Relaxed surfaces of Rh3Te2 (Cmcm)

Miller indices refer to the conventional cell with roughly a = 3.7 Å, b = 12.4 Å, c = 7.7 Å. A slab's termination, or an adsorbate's site, needn't be the most stable one. Unless it was free, the lattice is the bulk crystal's, which may come from another functional.

A (010) slab with Te2 beyond the crystal's formula (Rh12Te10), relaxed in r2SCAN+rVV10:
22
Lattice="3.6944 0 0 0 7.7405 0 0 0 26.8082" pbc="T T F"
Te 0 0.062 7.228
Te 0 3.808 7.228
Rh 1.847 1.935 7.72
Rh 1.847 4.319 9.165
Rh 1.847 7.292 9.165
Te 1.847 1.935 10.265
Te 0 5.805 10.289
Rh 0 0.472 11.431
Rh 0 3.398 11.431
Rh 0 5.805 12.929
Te 1.847 0 13.404
Te 1.847 3.87 13.404
Rh 0 1.935 13.879
Rh 0 4.342 15.377
Rh 0 7.268 15.377
Te 0 1.935 16.519
Te 1.847 5.805 16.544
Rh 1.847 0.448 17.643
Rh 1.847 3.422 17.643
Rh 1.847 5.805 19.088
Te 0 3.933 19.58
Te 0 7.678 19.58

A (010) slab with Te4 beyond the crystal's formula (Rh18Te16), relaxed in r2SCAN+rVV10:
34
Lattice="3.6944 0 0 0 15.481 0 0 0 26.8082" pbc="T T F"
Te 0 0.06 7.345
Te 0 3.809 7.341
Rh 1.847 1.932 7.822
Rh 1.847 4.348 9.293
Rh 1.847 15.001 9.295
Te 1.847 9.672 10.139
Te 1.847 1.936 10.335
Te 0 5.88 10.257
Te 0 13.468 10.265
Rh 0 11.064 11.447
Rh 0 0.453 11.454
Rh 0 3.44 11.454
Rh 0 8.26 11.45
Rh 0 5.839 12.917
Rh 0 13.514 12.914
Te 1.847 0 13.404
Te 1.847 3.881 13.403
Te 1.847 7.741 13.404
Te 1.847 11.6 13.405
Rh 0 1.967 13.894
Rh 0 9.642 13.891
Rh 0 4.417 15.361
Rh 0 7.221 15.358
Rh 0 12.041 15.354
Rh 0 15.028 15.355
Te 0 2.013 16.543
Te 1.847 13.545 16.473
Te 0 9.601 16.551
Te 1.847 5.809 16.669
Rh 1.847 0.48 17.514
Rh 1.847 11.133 17.515
Rh 1.847 13.549 18.986
Te 0 11.672 19.467
Te 0 15.421 19.463

A (010) slab with RhTe6 beyond the crystal's formula (Rh22Te20), relaxed in r2SCAN+rVV10:
42
Lattice="7.3888 0 0 0 7.7405 0 0 0 26.8082" pbc="T T F"
Te 3.77 0.023 7.305
Te 7.313 0.023 7.305
Te 3.77 3.847 7.305
Te 7.313 3.847 7.305
Rh 5.542 1.935 7.805
Rh 1.847 4.22 9.099
Rh 1.847 7.391 9.099
Rh 5.542 4.359 9.179
Rh 5.542 7.252 9.179
Te 1.847 1.935 10.176
Te 5.542 1.935 10.327
Te 0.053 5.805 10.312
Te 3.642 5.805 10.312
Rh 0.034 0.467 11.41
Rh 3.66 0.467 11.41
Rh 0.034 3.403 11.41
Rh 3.66 3.403 11.41
Rh 0.095 5.805 12.948
Rh 3.6 5.805 12.948
Te 1.847 0.075 13.418
Te 1.847 3.796 13.418
Te 5.542 3.945 13.39
Te 5.542 7.666 13.39
Rh 3.789 1.935 13.86
Rh 7.294 1.935 13.86
Rh 3.728 4.338 15.399
Rh 7.355 4.338 15.399
Rh 3.728 7.273 15.399
Rh 7.355 7.273 15.399
Te 3.747 1.935 16.496
Te 7.336 1.935 16.496
Te 1.847 5.805 16.481
Te 5.542 5.805 16.632
Rh 1.847 0.489 17.629
Rh 1.847 3.382 17.629
Rh 5.542 0.35 17.71
Rh 5.542 3.521 17.71
Rh 1.847 5.805 19.003
Te 0.076 3.893 19.504
Te 3.618 3.893 19.504
Te 0.076 7.717 19.504
Te 3.618 7.717 19.504
